Relaxed structures from a DFT study of interstitial Cu at the (10-12) twin boundary in WC-type TaN

They can include metastable forms and reference structures, such as a clean host or a free molecule. Learned potentials proposed many of the starting structures, and made any amorphous part.

A periodic cell (88 N and 88 Ta atoms), relaxed in r2SCAN with the first 24 atoms held:
176
Lattice="5.873 5.8473 0 -5.873 5.8473 0 0 0 28.5803" pbc="T T T"
N 0 0.458 0.198
Ta -4.405 4.554 0.207
Ta -1.468 4.554 0.207
Ta 1.468 4.554 0.207
Ta 4.405 4.554 0.207
N -2.937 6.305 0.198
N 0 6.305 0.198
N 2.937 6.305 0.198
N -2.936 3.952 1.612
N 0 3.952 1.612
N 2.936 3.952 1.612
N 0 9.799 1.612
Ta 0 1.854 1.79
Ta -2.937 7.701 1.79
Ta 0 7.701 1.79
Ta 2.937 7.701 1.79
N -4.405 5.144 26.833
N -1.468 5.144 26.833
N 1.468 5.143 26.833
N 4.405 5.144 26.833
Ta -4.405 7.285 27.566
Ta -1.468 7.285 27.566
Ta 1.468 7.285 27.566
Ta 4.405 7.285 27.566
N -4.405 6.338 2.822
N -1.469 6.338 2.822
N 1.468 6.338 2.822
N 4.405 6.338 2.822
Ta -1.468 4.138 3.147
Ta 1.468 4.138 3.147
Ta -1.468 9.985 3.146
Ta 1.468 9.985 3.146
N 0 2.697 4.005
N -2.937 8.545 4.005
N 0 8.545 4.005
N 2.936 8.545 4.005
Ta 0 0.531 4.382
Ta -2.936 6.378 4.382
Ta 0 6.378 4.382
Ta 2.937 6.378 4.382
N -4.405 4.923 5.24
N -1.469 4.923 5.24
N 1.468 4.923 5.24
N 4.404 4.923 5.24
Ta -1.468 2.743 5.657
Ta 1.468 2.743 5.657
Ta -1.468 8.59 5.657
Ta 1.468 8.59 5.657
N 0 1.291 6.495
N -2.937 7.138 6.495
N 0 7.138 6.495
N 2.936 7.138 6.495
Ta -2.937 4.958 6.907
Ta -0.001 4.958 6.907
Ta 2.936 4.958 6.907
Ta -0.001 10.805 6.907
N -1.469 3.509 7.753
N 1.468 3.509 7.753
N -1.469 9.357 7.753
N 1.468 9.357 7.753
Ta -4.405 7.173 8.162
Ta -1.469 7.173 8.162
Ta 1.468 7.173 8.162
Ta 4.404 7.173 8.162
N -2.937 5.723 9.002
N 0 5.723 9.002
N 2.936 5.723 9.002
N 0 11.571 9.002
Ta -2.937 3.536 9.426
Ta -0.001 3.536 9.426
Ta 2.936 3.536 9.426
Ta -0.001 9.384 9.426
N -1.469 2.097 10.256
N 1.468 2.097 10.256
N -1.469 7.944 10.256
N 1.468 7.944 10.256
Ta -4.405 5.749 10.662
Ta -1.469 5.749 10.662
Ta 1.468 5.749 10.662
Ta 4.404 5.749 10.662
N -2.937 4.312 11.541
N 0 4.312 11.541
N 2.936 4.312 11.541
N -0.001 10.159 11.541
Ta -0.001 2.142 11.959
Ta -2.937 7.989 11.959
Ta -0.001 7.989 11.959
Ta 2.936 7.989 11.959
N -4.406 6.551 12.542
N -1.469 6.551 12.542
N 1.468 6.551 12.542
N 4.404 6.551 12.542
Ta -4.407 4.41 13.274
Ta -1.47 4.411 13.273
Ta 1.468 4.411 13.273
Ta 4.404 4.41 13.274
N -2.938 5.392 14.491
N -0.001 5.392 14.491
N 2.936 5.392 14.491
Ta -4.405 7.137 14.499
Ta -1.469 7.138 14.498
Ta 1.468 7.138 14.498
Ta 4.404 7.137 14.499
N -0.001 11.239 14.491
N -0.001 1.898 15.902
N -2.937 7.745 15.902
N -0.001 7.745 15.902
N 2.936 7.745 15.902
Ta -2.938 3.996 16.081
Ta -0.001 3.997 16.081
Ta 2.936 3.996 16.081
Ta -0.001 9.844 16.08
N -4.406 5.36 17.113
N -1.469 5.36 17.112
N 1.468 5.36 17.112
N 4.404 5.36 17.113
Ta -1.469 1.712 17.437
Ta 1.468 1.712 17.437
Ta -1.469 7.56 17.437
Ta 1.467 7.56 17.437
N -2.937 3.153 18.296
N 0 3.153 18.296
N 2.936 3.153 18.296
N 0 9 18.296
Ta -2.937 5.319 18.672
Ta -0.001 5.319 18.672
Ta 2.936 5.319 18.672
Ta -0.001 11.166 18.672
N -4.405 6.774 19.531
N -1.469 6.774 19.531
N 1.468 6.774 19.531
N 4.405 6.774 19.531
Ta -1.469 3.107 19.947
Ta 1.468 3.107 19.947
Ta -1.469 8.954 19.947
Ta 1.468 8.954 19.947
N -2.937 4.559 20.786
N 0 4.559 20.786
N 2.936 4.559 20.786
N 0 10.406 20.786
Ta 0 0.891 21.197
Ta -2.937 6.739 21.197
Ta 0 6.739 21.197
Ta 2.936 6.739 21.197
N -1.468 2.34 22.044
N 1.468 2.34 22.044
N -1.468 8.187 22.044
N 1.468 8.187 22.044
Ta -4.405 4.523 22.452
Ta -1.468 4.523 22.452
Ta 1.468 4.523 22.452
Ta 4.405 4.523 22.452
N 0 0.125 23.293
N -2.937 5.973 23.293
N 0 5.973 23.293
N 2.936 5.973 23.293
Ta 0 2.313 23.716
Ta -2.937 8.16 23.716
Ta 0 8.16 23.716
Ta 2.936 8.16 23.716
N -1.469 3.752 24.547
N 1.468 3.752 24.547
N -1.468 9.599 24.547
N 1.468 9.599 24.547
Ta -4.405 5.947 24.953
Ta -1.468 5.947 24.953
Ta 1.468 5.947 24.953
Ta 4.405 5.947 24.953
N 0 1.536 25.832
N -2.937 7.383 25.832
N 0 7.383 25.832
N 2.936 7.383 25.832
Ta -2.937 3.707 26.249
Ta 0 3.707 26.248
Ta 2.937 3.707 26.248
Ta 0 9.554 26.248

A slab (1 Cu, 88 N and 88 Ta atoms, net moment 3.9 μB), relaxed in r2SCAN with the first 24 atoms held:
177
Lattice="5.873 5.8473 0 -5.873 5.8473 0 0 0 40.48" pbc="T T F"
N -4.404 5.223 18.305
N -1.467 5.223 18.305
N 1.469 5.222 18.305
N 4.405 5.223 18.305
Ta -1.467 1.519 19.036
Ta 1.469 1.519 19.036
Ta -1.468 7.366 19.036
Ta 1.469 7.366 19.036
N 0.001 0.54 20.251
Ta -4.404 4.637 20.262
Ta -1.467 4.637 20.262
Ta 1.469 4.637 20.262
Ta 4.405 4.637 20.262
N -2.936 6.387 20.251
N 0.001 6.387 20.251
N 2.937 6.387 20.251
N -2.936 4.034 21.664
N 0.001 4.033 21.664
N 2.937 4.034 21.664
N 0.001 9.881 21.664
Ta 0.001 1.935 21.844
Ta -2.936 7.782 21.844
Ta 0.001 7.782 21.844
Ta 2.937 7.782 21.844
Cu 1.468 4.014 5.389
Ta -4.404 6.193 6.492
Ta -1.477 6.188 6.49
Ta 4.415 6.188 6.49
Ta 1.469 6.281 6.503
N -0.008 1.766 7.321
N -2.926 7.614 7.321
N -0.005 7.652 7.313
N 2.943 7.652 7.313
Ta -0.017 3.943 7.601
Ta 2.955 3.943 7.601
Ta -2.94 3.958 7.615
Ta 0.004 9.806 7.615
N -4.404 5.427 8.485
N -1.471 5.429 8.48
N 1.469 5.424 8.458
N 4.409 5.429 8.48
Ta -1.47 1.765 8.914
Ta 1.469 1.765 8.912
Ta -1.465 7.612 8.915
Ta 1.469 7.613 8.926
N -0.002 3.218 9.744
N 2.94 3.218 9.744
N -2.937 3.224 9.752
N 0.001 9.071 9.752
Ta 0.001 5.386 10.146
Ta 2.937 5.385 10.146
Ta -2.935 5.388 10.154
Ta 0 11.235 10.153
N -4.404 6.838 11.004
N -1.467 6.836 11.005
N 1.469 6.834 11.006
N 4.404 6.836 11.005
Ta -1.467 3.182 11.419
Ta 1.469 3.181 11.416
Ta -1.468 9.029 11.419
Ta 1.469 9.03 11.421
N 0.001 4.627 12.249
N 2.937 4.627 12.249
N -2.936 4.628 12.252
N 0.001 10.475 12.252
Ta 0 0.967 12.671
Ta -2.936 6.814 12.671
Ta 0 6.813 12.67
Ta 2.937 6.813 12.67
N -1.468 2.415 13.51
N 1.469 2.416 13.509
N -1.468 8.262 13.51
N 1.469 8.262 13.511
Ta -4.404 4.599 13.926
Ta -1.468 4.599 13.925
Ta 1.469 4.599 13.924
Ta 4.405 4.599 13.925
N 0.001 0.202 14.76
N -2.936 6.049 14.76
N 0.001 6.049 14.759
N 2.937 6.049 14.759
Ta 0.001 2.39 15.188
Ta -2.936 8.237 15.188
Ta 0.001 8.237 15.188
Ta 2.937 8.237 15.188
N -1.468 3.83 16.015
N 1.469 3.83 16.014
N -1.468 9.677 16.015
N 1.469 9.677 16.015
Ta -4.404 6.025 16.425
Ta -1.467 6.025 16.425
Ta 1.469 6.025 16.425
Ta 4.405 6.025 16.425
N 0.001 1.615 17.299
N -2.936 7.463 17.299
N 0.001 7.463 17.299
N 2.937 7.463 17.299
Ta -2.936 3.787 17.719
Ta 0.001 3.787 17.719
Ta 2.937 3.787 17.719
Ta 0.001 9.635 17.719
N -4.404 6.42 22.874
N -1.468 6.42 22.874
N 1.469 6.42 22.874
N 4.405 6.42 22.874
Ta -1.468 4.22 23.2
Ta 1.469 4.22 23.2
Ta -1.468 10.067 23.2
Ta 1.469 10.067 23.2
N 0.001 2.779 24.055
N -2.936 8.627 24.055
N 0.001 8.627 24.055
N 2.937 8.627 24.055
Ta 0.001 0.613 24.435
Ta -2.936 6.46 24.435
Ta 0.001 6.46 24.435
Ta 2.937 6.46 24.435
N -4.404 5.005 25.288
N -1.468 5.005 25.288
N 1.469 5.005 25.288
N 4.405 5.005 25.288
Ta -1.468 2.826 25.711
Ta 1.469 2.826 25.711
Ta -1.468 8.673 25.711
Ta 1.469 8.673 25.711
N 0.001 1.375 26.54
N -2.936 7.222 26.54
N 0.001 7.222 26.54
N 2.937 7.222 26.54
Ta -2.936 5.042 26.962
Ta 0.001 5.042 26.962
Ta 2.937 5.042 26.962
Ta 0.001 10.889 26.962
N -1.468 3.596 27.801
N 1.469 3.596 27.801
N -1.468 9.443 27.801
N 1.469 9.443 27.801
Ta -4.404 7.259 28.217
Ta -1.468 7.259 28.217
Ta 1.469 7.259 28.217
Ta 4.405 7.259 28.217
N -2.936 5.813 29.03
N 0.001 5.813 29.03
N 2.937 5.813 29.03
N 0.001 11.66 29.03
Ta -2.936 3.615 29.486
Ta 0.001 3.615 29.486
Ta 2.937 3.615 29.486
Ta 0.001 9.462 29.486
N -1.467 2.186 30.337
N 1.469 2.186 30.337
N -1.467 8.034 30.337
N 1.469 8.034 30.337
Ta -4.404 5.858 30.701
Ta -1.468 5.858 30.701
Ta 1.469 5.858 30.701
Ta 4.405 5.858 30.701
N -2.936 4.421 31.467
N 0.001 4.421 31.467
N 2.937 4.421 31.467
N 0.001 10.268 31.467
Ta 0 2.182 32.093
Ta -2.936 8.03 32.093
Ta 0 8.03 32.093
Ta 2.937 8.03 32.093
N -4.404 6.61 32.694
N -1.468 6.61 32.694
N 1.469 6.61 32.694
N 4.405 6.61 32.694
Ta -4.405 4.514 33.213
Ta -1.468 4.514 33.213
Ta 1.469 4.514 33.213
Ta 4.405 4.514 33.213
N -2.936 3.552 33.978
N 0 3.552 33.978
N 2.937 3.552 33.978
N 0 9.399 33.978

A slab (1 Cu, 88 N and 88 Ta atoms, net moment 2.7 μB), relaxed in r2SCAN with the first 24 atoms held:
177
Lattice="5.873 5.8473 0 -5.873 5.8473 0 0 0 40.48" pbc="T T F"
N -4.404 5.223 18.305
N -1.467 5.223 18.305
N 1.469 5.222 18.305
N 4.405 5.223 18.305
Ta -1.467 1.519 19.036
Ta 1.469 1.519 19.036
Ta -1.468 7.366 19.036
Ta 1.469 7.366 19.036
N 0.001 0.54 20.251
Ta -4.404 4.637 20.262
Ta -1.467 4.637 20.262
Ta 1.469 4.637 20.262
Ta 4.405 4.637 20.262
N -2.936 6.387 20.251
N 0.001 6.387 20.251
N 2.937 6.387 20.251
N -2.936 4.034 21.664
N 0.001 4.033 21.664
N 2.937 4.034 21.664
N 0.001 9.881 21.664
Ta 0.001 1.935 21.844
Ta -2.936 7.782 21.844
Ta 0.001 7.782 21.844
Ta 2.937 7.782 21.844
Cu 0.001 4.707 5.042
Ta -4.41 6.189 6.498
Ta -1.492 6.206 6.493
Ta 1.493 6.206 6.493
Ta 4.411 6.189 6.498
N 0.001 1.779 7.32
N -2.943 7.642 7.31
N 0.001 7.635 7.298
N 2.945 7.642 7.31
Ta -2.944 3.956 7.608
Ta 0 3.951 7.605
Ta 2.944 3.956 7.608
Ta 0 9.802 7.61
N -4.405 5.428 8.486
N -1.471 5.427 8.478
N 1.472 5.427 8.478
N 4.406 5.428 8.486
Ta -1.467 1.768 8.915
Ta 1.468 1.768 8.915
Ta -1.467 7.612 8.914
Ta 1.468 7.612 8.914
N -2.938 3.223 9.749
N 2.939 3.223 9.749
N 0 9.068 9.747
N 0.001 3.219 9.752
Ta 0 5.387 10.147
Ta -2.936 5.389 10.151
Ta 2.937 5.389 10.151
Ta 0 11.235 10.152
N -4.405 6.838 11.007
N -1.468 6.837 11.006
N 1.468 6.837 11.006
N 4.405 6.838 11.007
Ta -1.468 3.182 11.418
Ta 1.469 3.183 11.418
Ta -1.468 9.03 11.417
Ta 1.468 9.03 11.417
N -2.936 4.628 12.252
N 0 4.628 12.251
N 2.937 4.628 12.252
N 0.001 10.475 12.252
Ta 0.001 0.967 12.671
Ta -2.936 6.814 12.67
Ta 0.001 6.814 12.67
Ta 2.937 6.814 12.67
N -1.468 2.416 13.511
N 1.469 2.416 13.511
N -1.468 8.263 13.511
N 1.469 8.263 13.511
Ta -4.404 4.599 13.925
Ta -1.468 4.599 13.925
Ta 1.469 4.599 13.925
Ta 4.406 4.599 13.925
N 0.001 0.202 14.76
N -2.936 6.049 14.76
N 0.001 6.049 14.76
N 2.937 6.049 14.76
Ta 0.001 2.39 15.188
Ta -2.936 8.238 15.188
Ta 0.001 8.237 15.188
Ta 2.937 8.238 15.188
N -1.468 3.83 16.015
N 1.469 3.83 16.015
N -1.468 9.677 16.015
N 1.469 9.677 16.015
Ta -4.404 6.025 16.425
Ta -1.467 6.025 16.425
Ta 1.469 6.025 16.425
Ta 4.405 6.025 16.425
N 0.001 1.615 17.299
N -2.936 7.463 17.299
N 0.001 7.463 17.299
N 2.937 7.463 17.299
Ta -2.936 3.787 17.72
Ta 0.001 3.787 17.719
Ta 2.937 3.787 17.719
Ta 0.001 9.635 17.719
N -4.404 6.42 22.874
N -1.468 6.42 22.874
N 1.469 6.42 22.874
N 4.405 6.42 22.874
Ta -1.468 4.22 23.2
Ta 1.469 4.22 23.2
Ta -1.468 10.067 23.2
Ta 1.469 10.067 23.2
N 0.001 2.779 24.055
N -2.936 8.627 24.055
N 0.001 8.627 24.055
N 2.937 8.627 24.055
Ta 0.001 0.613 24.435
Ta -2.936 6.46 24.435
Ta 0.001 6.46 24.435
Ta 2.937 6.46 24.435
N -4.404 5.005 25.288
N -1.468 5.005 25.288
N 1.469 5.005 25.288
N 4.405 5.005 25.288
Ta -1.468 2.826 25.711
Ta 1.469 2.826 25.711
Ta -1.468 8.673 25.711
Ta 1.469 8.673 25.711
N 0.001 1.374 26.54
N -2.936 7.222 26.54
N 0.001 7.222 26.54
N 2.937 7.222 26.54
Ta -2.936 5.042 26.962
Ta 0.001 5.042 26.962
Ta 2.937 5.042 26.962
Ta 0.001 10.889 26.962
N -1.468 3.596 27.801
N 1.469 3.596 27.801
N -1.468 9.443 27.801
N 1.469 9.443 27.801
Ta -4.404 7.259 28.217
Ta -1.467 7.259 28.217
Ta 1.469 7.259 28.217
Ta 4.405 7.259 28.217
N -2.936 5.813 29.03
N 0.001 5.813 29.03
N 2.937 5.813 29.03
N 0.001 11.66 29.03
Ta -2.936 3.615 29.486
Ta 0.001 3.615 29.486
Ta 2.937 3.615 29.486
Ta 0.001 9.462 29.486
N -1.467 2.186 30.337
N 1.469 2.186 30.337
N -1.467 8.033 30.337
N 1.469 8.033 30.337
Ta -4.404 5.858 30.701
Ta -1.468 5.858 30.701
Ta 1.469 5.858 30.701
Ta 4.405 5.858 30.701
N -2.936 4.421 31.467
N 0.001 4.421 31.467
N 2.937 4.421 31.467
N 0.001 10.268 31.467
Ta 0 2.182 32.093
Ta -2.936 8.03 32.093
Ta 0 8.03 32.093
Ta 2.937 8.03 32.093
N -4.404 6.61 32.694
N -1.468 6.61 32.694
N 1.469 6.61 32.694
N 4.405 6.61 32.694
Ta -4.405 4.514 33.213
Ta -1.468 4.514 33.213
Ta 1.469 4.514 33.213
Ta 4.405 4.514 33.213
N -2.936 3.552 33.978
N 0 3.551 33.978
N 2.937 3.552 33.978
N 0 9.399 33.977

A slab (1 Cu, 88 N and 88 Ta atoms, net moment 3.4 μB), relaxed in r2SCAN with the first 24 atoms held:
177
Lattice="5.873 5.8473 0 -5.873 5.8473 0 0 0 40.48" pbc="T T F"
N -4.404 5.223 18.305
N -1.467 5.223 18.305
N 1.469 5.222 18.305
N 4.405 5.223 18.305
Ta -1.467 1.519 19.036
Ta 1.469 1.519 19.036
Ta -1.468 7.366 19.036
Ta 1.469 7.366 19.036
N 0.001 0.54 20.251
Ta -4.404 4.637 20.262
Ta -1.467 4.637 20.262
Ta 1.469 4.637 20.262
Ta 4.405 4.637 20.262
N -2.936 6.387 20.251
N 0.001 6.387 20.251
N 2.937 6.387 20.251
N -2.936 4.034 21.664
N 0.001 4.033 21.664
N 2.937 4.034 21.664
N 0.001 9.881 21.664
Ta 0.001 1.935 21.844
Ta -2.936 7.782 21.844
Ta 0.001 7.782 21.844
Ta 2.937 7.782 21.844
Ta -4.404 6.19 6.498
Ta -1.468 6.19 6.498
Ta 1.469 6.19 6.498
Ta 4.405 6.19 6.498
N 0.001 1.784 7.31
N -2.936 7.632 7.31
N 0.001 7.632 7.31
N 2.938 7.632 7.31
Ta -2.936 3.959 7.607
Ta 0 3.96 7.607
Ta 2.937 3.959 7.607
Ta 0 9.807 7.607
N -4.404 5.428 8.485
N -1.468 5.428 8.485
N 1.469 5.428 8.485
N 4.405 5.428 8.485
Ta -1.468 1.766 8.913
Ta 1.469 1.766 8.913
Ta -1.468 7.613 8.913
Ta 1.469 7.613 8.913
N -2.936 3.222 9.748
N 0 3.223 9.748
N 2.937 3.222 9.748
N 0 9.07 9.748
Ta -2.936 5.389 10.151
Ta 0 5.389 10.151
Ta 2.937 5.389 10.151
Ta 0 11.236 10.151
N -4.405 6.839 11.007
N -1.468 6.839 11.007
N 1.468 6.839 11.007
N 4.405 6.839 11.007
Ta -1.468 3.183 11.417
Ta 1.469 3.183 11.417
Ta -1.468 9.03 11.417
Ta 1.469 9.03 11.417
N -2.936 4.628 12.252
N 0 4.628 12.252
N 2.937 4.628 12.252
N 0 10.476 12.252
Ta 0 0.968 12.67
Ta -2.936 6.815 12.67
Ta 0.001 6.815 12.67
Ta 2.937 6.815 12.67
N -1.468 2.416 13.511
N 1.469 2.416 13.511
N -1.468 8.264 13.511
N 1.469 8.264 13.511
Ta -4.404 4.599 13.925
Ta -1.468 4.599 13.925
Ta 1.469 4.599 13.925
Ta 4.405 4.599 13.925
N 0.001 0.202 14.76
N -2.936 6.049 14.76
N 0.001 6.049 14.76
N 2.937 6.049 14.76
Ta 0.001 2.39 15.188
Ta -2.936 8.238 15.188
Ta 0.001 8.238 15.188
Ta 2.937 8.238 15.188
N -1.468 3.83 16.015
N 1.469 3.83 16.015
N -1.468 9.678 16.015
N 1.469 9.678 16.015
Ta -4.404 6.025 16.425
Ta -1.467 6.025 16.425
Ta 1.469 6.025 16.425
Ta 4.405 6.025 16.425
N 0.001 1.615 17.299
N -2.936 7.463 17.299
N 0.001 7.463 17.3
N 2.937 7.463 17.3
Ta -2.936 3.787 17.719
Ta 0.001 3.787 17.719
Ta 2.937 3.787 17.719
Ta 0.001 9.635 17.719
N -4.404 6.42 22.875
N -1.468 6.42 22.874
N 1.469 6.42 22.873
N 4.406 6.42 22.874
Ta -1.468 4.22 23.2
Ta 1.469 4.219 23.2
Ta -1.467 10.067 23.2
Ta 1.469 10.067 23.2
N 0.001 2.779 24.056
N -2.936 8.626 24.056
N 0 8.627 24.055
N 2.937 8.627 24.055
Ta 0.001 0.613 24.437
Ta -2.936 6.46 24.437
Ta 0 6.461 24.433
Ta 2.938 6.461 24.433
N -4.404 5.006 25.29
N -1.469 5.005 25.288
N 1.469 5.005 25.285
N 4.407 5.006 25.288
Ta -1.468 2.826 25.71
Ta 1.469 2.823 25.713
Ta -1.468 8.673 25.711
Ta 1.469 8.676 25.71
N 0.003 1.373 26.547
N -2.939 7.22 26.547
N 0 7.224 26.539
N 2.937 7.224 26.539
Ta -2.938 5.041 26.967
Ta 0 5.043 26.955
Ta 2.938 5.043 26.955
Ta 0.003 10.888 26.967
N -1.472 3.597 27.797
N 1.469 3.591 27.791
N -1.464 9.444 27.797
N 1.469 9.446 27.802
Ta -4.404 7.245 28.24
Ta -1.471 7.26 28.215
Ta 1.469 7.264 28.209
Ta 4.408 7.26 28.215
N -0.002 5.817 29.018
N 2.939 5.817 29.018
N -2.948 5.807 29.056
N 0.012 11.655 29.057
Ta -2.933 3.625 29.495
Ta 0.005 3.617 29.465
Ta 2.933 3.617 29.465
Ta -0.003 9.473 29.495
N -1.463 2.193 30.318
N 1.468 2.177 30.343
N -1.473 8.04 30.318
N 1.469 8.04 30.336
Ta -1.464 5.848 30.696
Ta 1.469 5.845 30.673
Ta 4.401 5.848 30.696
Ta -4.404 5.822 30.8
N 0.018 4.431 31.434
N 2.919 4.431 31.434
N -2.864 4.425 31.471
N -0.072 10.273 31.471
Ta -0.042 2.295 32.053
Ta 0.008 7.978 32.071
Ta 2.929 7.978 32.07
Ta -2.893 8.143 32.053
N -1.44 6.639 32.66
N 1.468 6.57 32.664
N 4.376 6.639 32.659
N -4.404 6.804 32.747
Ta 1.468 4.523 33.203
Ta -1.714 4.582 33.245
Ta -1.222 10.43 33.244
Cu 1.469 9.542 33.886
N -0.117 3.648 33.95
N 3.053 3.648 33.95
N -3.017 5.047 34.636
Ta -4.405 6.289 34.586
N 0.081 10.895 34.636

A slab (88 N and 88 Ta atoms, net moment 3.1 μB), relaxed in r2SCAN with the first 24 atoms held:
176
Lattice="5.873 5.8473 0 -5.873 5.8473 0 0 0 40.48" pbc="T T F"
N -4.404 5.223 18.305
N -1.467 5.223 18.305
N 1.469 5.222 18.305
N 4.405 5.223 18.305
Ta -1.467 1.519 19.036
Ta 1.469 1.519 19.036
Ta -1.468 7.366 19.036
Ta 1.469 7.366 19.036
N 0.001 0.54 20.251
Ta -4.404 4.637 20.262
Ta -1.467 4.637 20.262
Ta 1.469 4.637 20.262
Ta 4.405 4.637 20.262
N -2.936 6.387 20.251
N 0.001 6.387 20.251
N 2.937 6.387 20.251
N -2.936 4.034 21.664
N 0.001 4.033 21.664
N 2.937 4.034 21.664
N 0.001 9.881 21.664
Ta 0.001 1.935 21.844
Ta -2.936 7.782 21.844
Ta 0.001 7.782 21.844
Ta 2.937 7.782 21.844
Ta -4.404 6.19 6.499
Ta -1.468 6.19 6.499
Ta 1.469 6.19 6.498
Ta 4.405 6.19 6.499
N 0.001 1.784 7.31
N -2.936 7.632 7.31
N 0.001 7.632 7.31
N 2.938 7.632 7.31
Ta -2.936 3.96 7.607
Ta 0 3.959 7.607
Ta 2.937 3.959 7.607
Ta 0 9.807 7.607
N -4.404 5.428 8.485
N -1.468 5.428 8.485
N 1.469 5.428 8.485
N 4.405 5.428 8.485
Ta -1.468 1.766 8.913
Ta 1.469 1.766 8.913
Ta -1.468 7.613 8.913
Ta 1.469 7.613 8.913
N -2.936 3.222 9.748
N 0 3.223 9.747
N 2.937 3.222 9.747
N 0 9.07 9.748
Ta -2.936 5.389 10.151
Ta 0 5.389 10.151
Ta 2.937 5.389 10.151
Ta 0 11.236 10.151
N -4.404 6.839 11.007
N -1.468 6.839 11.007
N 1.469 6.839 11.007
N 4.405 6.839 11.007
Ta -1.468 3.183 11.417
Ta 1.469 3.183 11.417
Ta -1.468 9.03 11.417
Ta 1.469 9.03 11.417
N -2.936 4.628 12.252
N 0 4.628 12.252
N 2.937 4.628 12.252
N 0.001 10.476 12.252
Ta 0 0.967 12.67
Ta -2.936 6.815 12.67
Ta 0.001 6.815 12.67
Ta 2.937 6.815 12.67
N -1.468 2.416 13.511
N 1.469 2.416 13.511
N -1.468 8.264 13.511
N 1.469 8.264 13.511
Ta -4.404 4.599 13.925
Ta -1.468 4.599 13.925
Ta 1.469 4.599 13.925
Ta 4.406 4.599 13.925
N 0.001 0.202 14.76
N -2.936 6.049 14.76
N 0.001 6.049 14.76
N 2.937 6.049 14.76
Ta 0.001 2.39 15.188
Ta -2.936 8.238 15.188
Ta 0.001 8.238 15.188
Ta 2.937 8.238 15.188
N -1.468 3.83 16.015
N 1.469 3.83 16.015
N -1.468 9.678 16.015
N 1.469 9.678 16.015
Ta -4.404 6.025 16.425
Ta -1.467 6.025 16.425
Ta 1.469 6.025 16.425
Ta 4.405 6.025 16.425
N 0.001 1.615 17.299
N -2.936 7.463 17.299
N 0.001 7.463 17.3
N 2.937 7.463 17.3
Ta -2.936 3.787 17.72
Ta 0.001 3.787 17.719
Ta 2.937 3.787 17.719
Ta 0.001 9.635 17.719
N -4.404 6.421 22.875
N -1.469 6.42 22.874
N 1.469 6.42 22.873
N 4.407 6.421 22.874
Ta -1.468 4.22 23.2
Ta 1.469 4.219 23.201
Ta -1.467 10.067 23.2
Ta 1.469 10.068 23.2
N 0.001 2.779 24.058
N -2.937 8.626 24.058
N 0 8.628 24.055
N 2.938 8.628 24.055
Ta 0.001 0.613 24.438
Ta -2.937 6.461 24.438
Ta 0 6.462 24.433
Ta 2.938 6.462 24.433
N -4.404 5.008 25.291
N -1.469 5.006 25.289
N 1.469 5.005 25.287
N 4.407 5.006 25.289
Ta -1.467 2.826 25.711
Ta 1.469 2.822 25.716
Ta -1.468 8.674 25.711
Ta 1.469 8.677 25.708
N -0.001 7.225 26.538
N 2.938 7.225 26.538
N 0.005 1.373 26.551
N -2.941 7.22 26.551
Ta -2.938 5.042 26.967
Ta -0.001 5.043 26.954
Ta 2.938 5.043 26.954
Ta 0.003 10.889 26.968
N -1.47 3.597 27.8
N 1.469 3.59 27.795
N -1.466 9.444 27.8
N 1.468 9.447 27.799
Ta -4.404 7.243 28.25
Ta -1.474 7.259 28.215
Ta 1.469 7.269 28.201
Ta 4.411 7.259 28.215
N 0.004 5.816 29.017
N 2.933 5.816 29.017
N -2.952 5.806 29.066
N 0.016 11.653 29.066
Ta -2.931 3.627 29.489
Ta 0.01 3.619 29.47
Ta 2.928 3.619 29.47
Ta -0.005 9.474 29.489
N -1.454 2.191 30.316
N -1.481 8.038 30.316
N 1.469 8.048 30.311
N 1.468 2.17 30.363
Ta -1.467 5.846 30.696
Ta 4.404 5.846 30.696
Ta 1.469 5.853 30.659
Ta -4.404 5.802 30.832
N 0.038 4.444 31.431
N 2.899 4.444 31.431
N -2.861 4.391 31.497
N -0.075 10.239 31.497
Ta -0.044 7.959 32.001
Ta 2.981 7.96 32
Ta -0.018 2.294 32.078
Ta -2.917 8.142 32.079
N -1.447 6.633 32.669
N 4.383 6.633 32.669
N 1.468 6.713 32.677
N -4.405 6.8 32.801
Ta 1.468 4.557 33.218
Ta -1.675 4.608 33.256
Ta 4.612 4.608 33.256
N -0.083 3.678 33.954
N 3.02 3.678 33.954
N -2.974 4.763 34.635
Ta -4.405 5.931 34.554
N 0.037 10.61 34.635
